Relaxed surfaces of GeTe4Cs4 (P-43n)

Miller indices refer to the conventional cell with roughly a = 15.1 Å. A slab's termination, or an adsorbate's site, needn't be the most stable one. Unless it was free, the lattice is the bulk crystal's, which may come from another functional.

A (100) slab (32 Cs, 8 Ge and 32 Te atoms), relaxed in r2SCAN+rVV10 with the first 27 atoms held:
72
Lattice="15.1463 0 0 0 15.1463 0 0 0 30.1117" pbc="T T F"
Cs 5.315 2.018 13.326
Cs 9.831 13.128 13.326
Te 5.201 5.939 13.424
Te 9.945 9.207 13.424
Te 1.496 1.496 13.473
Te 13.65 13.65 13.473
Te 12.774 6.125 13.611
Te 2.372 9.021 13.611
Cs 1.35 5.315 13.995
Cs 13.796 9.831 13.995
Cs 12.887 2.259 14.236
Cs 8.923 5.555 14.235
Cs 6.223 9.592 14.235
Cs 2.259 12.887 14.236
Te 9.021 1.634 14.348
Te 6.125 13.512 14.348
Ge 7.573 0 15.763
Te 5.939 1.448 17.178
Te 9.207 13.699 17.178
Cs 2.018 1.35 17.292
Cs 5.314 5.314 17.29
Cs 9.833 9.833 17.29
Cs 13.128 13.796 17.292
Cs 12.888 6.223 17.531
Cs 2.258 8.923 17.531
Te 1.448 5.201 17.916
Te 13.699 9.945 17.916
Ge 7.573 0 7.964
Te 6.194 1.57 9.503
Te 8.952 13.576 9.503
Cs 2.318 2.179 9.73
Cs 6.165 5.516 9.711
Cs 8.981 9.63 9.711
Cs 12.828 12.967 9.73
Cs 13.737 5.37 9.975
Cs 1.41 9.776 9.975
Te 2.364 6.1 10.359
Te 12.783 9.046 10.359
Te 13.673 1.515 10.457
Te 9.914 5.976 10.524
Te 5.232 9.171 10.524
Te 1.473 13.632 10.457
Cs 9.851 2.046 10.687
Cs 5.295 13.1 10.687
Ge 0 0 11.963
Ge 3.787 7.564 11.972
Ge 11.359 7.582 11.972
Te 13.463 2.371 18.038
Te 1.684 12.775 18.038
Te 9.006 6.009 18.075
Te 6.14 9.137 18.075
Cs 9.543 2.193 18.247
Cs 5.603 12.954 18.247
Ge 15.072 3.779 19.519
Ge 0.075 11.367 19.519
Ge 7.573 7.573 19.574
Cs 5.345 2.443 20.831
Cs 9.802 12.704 20.831
Te 1.461 2.316 21.01
Te 13.685 12.831 21.01
Te 13.573 5.177 21.134
Te 5.965 6.223 21.095
Te 9.181 8.924 21.095
Te 1.574 9.969 21.134
Cs 2.123 6.165 21.557
Cs 13.024 8.981 21.557
Cs 12.922 1.348 21.695
Cs 2.224 13.798 21.695
Cs 9.564 5.062 21.756
Cs 5.583 10.084 21.756
Te 8.618 0.942 21.878
Te 6.529 14.204 21.878

A (110) slab (32 Cs, 8 Ge and 32 Te atoms), relaxed in r2SCAN+rVV10 with the first 18 atoms held:
72
Lattice="15.1463 0 0 0 21.4202 0 0 0 27.0901" pbc="T T F"
Te 6.125 13.543 13.023
Te 13.699 18.587 13.023
Cs 2.258 2.382 13.072
Cs 9.831 8.328 13.072
Ge 7.573 0 13.545
Te 6.077 2.116 13.545
Cs 9.833 3.195 13.545
Cs 2.259 7.515 13.545
Te 13.65 8.594 13.545
Ge 0 10.71 13.545
Te 13.65 12.826 13.545
Cs 2.259 13.905 13.545
Cs 9.833 18.225 13.545
Te 6.077 19.304 13.545
Cs 9.831 13.092 14.018
Cs 2.258 19.038 14.018
Te 13.699 2.833 14.067
Te 6.125 7.877 14.067
Cs 0.971 5.158 7.071
Te 12.922 3.655 8.419
Cs 9.453 2.54 8.537
Te 6.146 13.559 8.778
Te 13.658 18.591 8.781
Cs 2.455 13.55 9.013
Cs 9.989 18.434 9.016
Ge 12.005 5.959 9.109
Te 3.11 3.849 9.671
Te 2.925 6.636 9.898
Te 9.811 5.629 10.379
Cs 12.765 10.468 10.421
Cs 5.057 0.256 10.466
Te 9.091 11.307 10.768
Ge 7.645 13.44 10.85
Cs 13.091 15.44 10.82
Cs 5.492 16.679 10.848
Ge 0.057 18.659 10.83
Te 1.499 20.795 10.759
Cs 13.089 0.458 11.023
Cs 5.453 10.229 11.017
Te 1.621 16.567 10.982
Te 9.197 15.535 11.11
Cs 6.183 5.3 11.314
Te 8.979 21.399 11.311
Te 1.473 10.702 11.418
Cs 14.845 5.318 11.473
Cs 7.271 16.028 15.617
Te 9.046 21.412 15.672
Te 1.406 10.689 15.779
Cs 13.756 16.01 15.776
Te 1.624 4.825 15.98
Te 9.194 5.857 16.108
Cs 5.515 11.168 16.067
Cs 13.026 20.939 16.073
Ge 0.072 2.73 16.24
Cs 13.065 5.969 16.242
Te 1.517 0.597 16.322
Cs 5.518 4.73 16.27
Ge 7.63 7.949 16.26
Te 9.072 10.085 16.332
Cs 12.631 10.966 16.624
Te 2.238 16.34 16.711
Cs 5.192 21.178 16.669
Te 10.499 17.346 17.192
Te 10.683 14.559 17.419
Ge 4.432 16.669 17.981
Cs 10.028 2.84 18.077
Cs 2.416 7.724 18.074
Te 13.719 2.849 18.312
Te 6.084 7.881 18.309
Cs 1.88 13.25 18.553
Te 5.349 14.365 18.671
Cs 8.544 15.868 20.019

A (100) slab (32 Cs, 8 Ge and 32 Te atoms), relaxed in r2SCAN+rVV10 with the first 38 atoms held:
72
Lattice="15.1463 0 0 0 15.1463 0 0 0 32.4358" pbc="T T F"
Cs 1.35 5.315 12.468
Cs 13.796 9.831 12.468
Cs 12.887 2.259 12.709
Cs 8.923 5.555 12.708
Cs 6.223 9.592 12.708
Cs 2.259 12.887 12.709
Te 9.021 1.634 12.821
Te 6.125 13.512 12.821
Ge 7.573 0 14.236
Te 5.939 1.448 15.651
Te 9.207 13.699 15.651
Cs 2.018 1.35 15.764
Cs 5.314 5.314 15.763
Cs 9.833 9.833 15.763
Cs 13.128 13.796 15.764
Cs 12.888 6.223 16.004
Cs 2.258 8.923 16.004
Te 1.448 5.201 16.388
Te 13.699 9.945 16.388
Te 9.069 6.077 16.526
Te 6.077 9.069 16.526
Te 13.512 2.372 16.575
Te 1.634 12.774 16.575
Cs 9.592 2.258 16.673
Cs 5.555 12.888 16.673
Ge 0 3.787 18.023
Ge 7.573 7.573 18.023
Ge 0 11.36 18.023
Cs 5.555 2.258 19.372
Cs 9.592 12.888 19.372
Te 1.634 2.372 19.47
Te 6.077 6.077 19.519
Te 9.069 9.069 19.519
Te 13.512 12.774 19.47
Te 13.699 5.201 19.657
Te 1.448 9.945 19.657
Cs 2.258 6.223 20.041
Cs 12.888 8.923 20.041
Cs 2.041 2.233 8.274
Cs 6.244 5.57 8.318
Cs 8.903 9.577 8.318
Cs 13.106 12.914 8.274
Cs 13.623 5.331 8.502
Cs 1.524 9.815 8.502
Te 2.375 6.039 8.806
Te 12.772 9.107 8.806
Te 13.583 1.458 8.958
Te 9.894 6.073 9.02
Te 5.253 9.073 9.02
Te 1.563 13.688 8.958
Ge 0 0 10.43
Ge 3.805 7.479 10.456
Ge 11.341 7.667 10.456
Te 1.478 1.512 11.949
Cs 5.297 1.912 11.871
Te 5.199 5.823 11.911
Te 9.948 9.324 11.911
Cs 9.85 13.234 11.871
Te 13.669 13.634 11.949
Te 12.752 6.2 12.086
Te 2.394 8.947 12.086
Cs 13.138 1.335 20.198
Cs 9.752 5.304 20.177
Cs 5.394 9.842 20.177
Cs 2.008 13.812 20.198
Te 9.217 1.463 20.418
Te 5.93 13.683 20.418
Ge 7.573 0 21.851
Te 6.105 1.596 23.267
Te 9.041 13.55 23.267
Cs 9.644 1.916 24.168
Cs 5.502 13.231 24.168

A (210) slab (64 Cs, 16 Ge and 64 Te atoms), relaxed in r2SCAN+rVV10 with the first 102 atoms held:
144
Lattice="15.1463 0 0 0 33.8682 0 0 0 34.3746" pbc="T T F"
Te 12.774 8.051 12.429
Te 1.448 16.533 12.458
Te 6.125 24.242 12.592
Ge 0 1.693 12.993
Ge 3.787 10.16 12.993
Ge 11.36 10.16 12.993
Ge 0 18.628 12.993
Ge 0 27.095 12.993
Cs 5.314 4.397 13.348
Te 6.125 29.947 13.394
Te 1.448 3.788 13.527
Te 12.774 12.27 13.557
Te 1.634 20.555 13.611
Te 13.65 29.102 13.662
Te 5.201 12.186 13.807
Cs 8.923 13.083 13.788
Cs 5.555 20.518 13.756
Te 9.207 21.795 14.024
Cs 2.259 30.126 14.003
Cs 1.35 12.976 14.11
Cs 13.128 21.737 14.162
Cs 9.831 29.205 14.195
Cs 12.888 4.589 14.27
Te 9.069 4.056 14.372
Ge 7.573 23.708 14.686
Te 13.512 17.965 14.906
Te 13.699 0.864 14.989
Te 2.372 9.346 15.019
Cs 9.592 18.104 14.964
Te 1.496 26.425 15
Te 9.945 9.596 15.102
Cs 9.833 0.356 15.369
Cs 5.315 26.79 15.402
Te 9.021 25.704 15.515
Te 6.077 1.379 15.711
Cs 6.223 9.043 15.808
Cs 13.796 9.365 15.915
Cs 12.887 26.084 16.024
Cs 2.258 0.978 16.075
Te 5.939 17.552 16.146
Cs 2.018 17.697 16.182
Ge 7.573 3.387 16.38
Cs 2.018 22.944 16.577
Te 5.939 23.09 16.614
Cs 2.258 5.796 16.684
Cs 12.887 14.558 16.735
Cs 13.796 31.277 16.844
Te 6.077 5.394 17.049
Cs 6.223 31.598 16.951
Te 9.021 14.938 17.244
Cs 9.833 6.418 17.39
Cs 5.315 13.852 17.357
Te 9.945 31.045 17.658
Te 2.372 31.296 17.741
Te 13.699 5.909 17.77
Te 1.496 14.216 17.759
Cs 9.592 22.538 17.796
Te 13.512 22.677 17.854
Ge 7.573 16.934 18.073
Te 9.069 2.718 18.387
Cs 12.888 2.185 18.49
Cs 9.831 11.437 18.565
Cs 13.128 18.905 18.597
Cs 1.35 27.666 18.649
Te 9.207 18.847 18.735
Cs 2.259 10.516 18.756
Cs 5.555 20.123 19.003
Cs 8.923 27.559 18.971
Te 5.201 28.456 18.952
Te 13.65 11.54 19.097
Te 1.634 20.087 19.149
Te 1.448 2.986 19.232
Te 12.774 28.372 19.202
Cs 5.314 2.376 19.411
Te 6.125 10.695 19.366
Ge 0 5.08 19.767
Ge 0 13.547 19.767
Ge 0 22.014 19.767
Ge 3.787 30.481 19.767
Ge 11.36 30.481 19.767
Cs 5.314 24.718 20.122
Te 6.125 16.4 20.167
Te 1.448 24.109 20.301
Te 12.774 32.59 20.331
Te 1.634 7.008 20.384
Te 13.65 15.555 20.436
Cs 5.555 6.971 20.53
Te 5.201 32.507 20.581
Cs 8.923 33.404 20.562
Te 9.207 8.248 20.798
Cs 2.259 16.579 20.777
Cs 13.128 8.19 20.936
Cs 1.35 33.297 20.884
Cs 9.831 15.657 20.968
Cs 12.888 24.909 21.043
Te 9.069 24.377 21.146
Ge 7.573 10.16 21.46
Te 13.512 4.418 21.679
Te 1.496 12.878 21.774
Te 13.699 21.185 21.763
Te 2.372 29.667 21.792
Te 9.945 29.917 21.876
Cs 9.409 31.666 8.335
Te 5.996 31.22 9.405
Cs 1.826 2.469 9.893
Cs 2.063 19.215 10.048
Cs 12.916 27.986 10.132
Cs 13.785 10.867 10.2
Cs 6.15 11.154 10.296
Te 9.065 28.513 10.45
Cs 5.291 27.588 10.561
Te 9.958 10.788 10.896
Te 2.362 10.906 10.962
Te 13.693 19.391 10.994
Te 1.451 27.761 10.965
Te 13.559 2.314 11.057
Ge 7.602 30.524 11.309
Cs 13.024 15.761 11.776
Cs 9.784 24.915 11.838
Cs 13.159 32.504 11.934
Cs 1.354 7.351 11.983
Te 9.25 32.435 11.958
Cs 2.169 24.105 12.074
Cs 9.004 7.266 12.207
Te 5.205 8.085 12.204
Te 13.62 25.085 12.349
Cs 5.58 33.578 12.318
Te 1.67 33.645 12.368
Cs 5.304 13.093 22.192
Cs 9.877 20.755 22.183
Te 9.074 12.142 22.333
Cs 6.081 29.313 22.541
Cs 13.836 29.783 22.518
Cs 12.968 12.645 22.646
Te 6.135 21.657 22.637
Cs 2.265 21.463 22.696
Cs 1.764 4.312 22.877
Ge 7.624 23.719 23.208
Te 5.961 9.461 23.358
Te 6.056 25.689 23.872
Cs 9.642 26.73 24.06
Cs 9.364 8.982 24.43
Te 9.276 23.145 25.128
Cs 5.83 22.834 26.222

A (211) slab (64 Cs, 16 Ge and 64 Te atoms), relaxed in r2SCAN+rVV10 with the first 74 atoms held:
144
Lattice="21.4202 0 0 0 26.2342 0 0 0 31.7228" pbc="T T F"
Cs 15.896 10.434 12.482
Cs 5.525 23.552 12.482
Te 18.244 7.483 13.318
Te 3.176 20.6 13.318
Te 13.886 7.268 13.47
Te 7.534 20.385 13.47
Te 2.654 8.335 13.619
Te 18.766 21.452 13.619
Cs 19.038 1.69 13.81
Ge 2.678 10.931 13.785
Cs 2.382 14.807 13.81
Ge 18.743 24.048 13.785
Cs 7.515 1.304 14.083
Cs 13.905 1.304 14.083
Cs 7.515 14.422 14.083
Cs 13.905 14.422 14.083
Cs 2.382 0.918 14.355
Te 8.056 7.268 14.373
Cs 19.038 14.035 14.355
Te 13.364 20.385 14.373
Cs 0 5.677 14.733
Te 10.71 12.253 14.682
Cs 0 18.794 14.733
Te 10.71 25.37 14.682
Te 0.522 11.64 15.056
Te 4.702 11.893 15.105
Te 20.898 24.757 15.056
Te 16.719 25.011 15.105
Cs 11.183 5.013 15.203
Cs 4.713 5.496 15.155
Cs 10.237 18.13 15.203
Cs 16.707 18.613 15.155
Cs 16.235 5.496 15.974
Te 16.197 11.893 16.009
Cs 5.186 18.613 15.974
Te 5.223 25.011 16.009
Cs 13.041 9.662 16.335
Cs 8.379 22.78 16.335
Cs 19.089 9.386 16.53
Cs 2.331 22.503 16.53
Cs 7.906 10.434 16.608
Cs 13.514 23.552 16.608
Te 7.877 3.963 16.939
Ge 8.033 6.559 16.876
Te 13.543 17.08 16.939
Ge 13.388 19.676 16.876
Te 2.116 3.509 17.2
Te 19.304 3.509 17.2
Te 2.116 16.626 17.2
Te 19.304 16.626 17.2
Cs 2.804 9.386 17.349
Cs 18.616 22.503 17.349
Te 13.543 3.111 17.541
Te 7.877 16.228 17.541
Cs 10.237 1.124 17.954
Te 10.188 7.521 17.969
Cs 11.183 14.241 17.954
Te 11.232 20.638 17.969
Te 6.009 7.483 18.224
Te 15.412 20.6 18.224
Cs 0 0.459 18.422
Cs 16.707 0.918 18.393
Ge 0 4.372 18.422
Te 0 6.964 18.422
Ge 16.065 10.931 18.422
Cs 0 13.576 18.422
Cs 4.713 14.035 18.393
Ge 0 17.489 18.422
Te 0 20.081 18.422
Ge 5.355 24.048 18.422
Te 15.933 8.335 18.525
Te 5.487 21.452 18.525
Cs 5.186 1.69 18.666
Cs 16.235 14.807 18.666
Te 2.678 3.011 8.257
Te 18.742 16.128 8.257
Cs 10.842 0.901 8.695
Cs 10.578 14.018 8.695
Cs 21.045 0.733 9.141
Cs 0.375 13.85 9.141
Cs 5.83 1.035 9.166
Cs 15.59 14.152 9.166
Te 15.948 7.418 9.803
Te 5.472 20.535 9.803
Cs 18.998 5.272 10.232
Cs 2.422 18.389 10.232
Cs 13.186 4.936 10.525
Cs 2.933 6.038 10.51
Cs 8.234 18.053 10.525
Cs 18.487 19.155 10.51
Ge 2.678 2.27 10.724
Ge 18.742 15.387 10.724
Te 18.665 12.772 10.808
Te 2.755 25.889 10.808
Te 8.571 12.18 11.04
Te 12.811 12.181 10.97
Te 8.609 25.298 10.97
Te 12.849 25.297 11.04
Te 2.763 11.805 11.352
Te 18.657 24.922 11.352
Te 0.505 3.262 11.812
Te 20.915 16.379 11.812
Cs 20.875 9.914 11.881
Cs 0.546 23.031 11.881
Te 10.663 2.554 12.099
Te 4.724 3.158 12.057
Te 10.757 15.671 12.099
Te 16.696 16.275 12.057
Ge 16.07 6.541 12.213
Ge 10.7 13.076 12.227
Ge 5.35 19.659 12.213
Ge 10.72 26.193 12.227
Cs 10.767 9.227 12.319
Cs 5.968 9.762 12.272
Cs 10.653 22.344 12.319
Cs 15.452 22.879 12.272
Te 16.232 3.935 12.357
Te 5.188 17.052 12.357
Te 13.928 11.863 19.549
Te 7.492 24.98 19.549
Te 18.246 11.664 19.643
Te 3.174 24.781 19.643
Te 7.972 12.734 19.847
Te 13.448 25.851 19.847
Cs 13.145 6.027 19.906
Cs 8.275 19.144 19.906
Ge 13.421 2.204 19.968
Ge 7.999 15.321 19.968
Cs 3.051 5.668 20.147
Cs 18.37 18.785 20.147
Cs 18.314 5.571 20.265
Cs 3.106 18.688 20.265
Cs 8.464 5.36 20.404
Cs 12.956 18.477 20.404
Te 0.046 3.474 20.832
Te 21.374 16.591 20.832
Te 11.247 2.977 21.196
Te 10.173 16.095 21.196
Te 15.454 3.152 21.291
Te 5.966 16.269 21.291
Cs 15.968 10.002 21.955
Cs 5.452 23.119 21.955
Cs 13.377 0.825 23.32
Cs 8.043 13.943 23.32
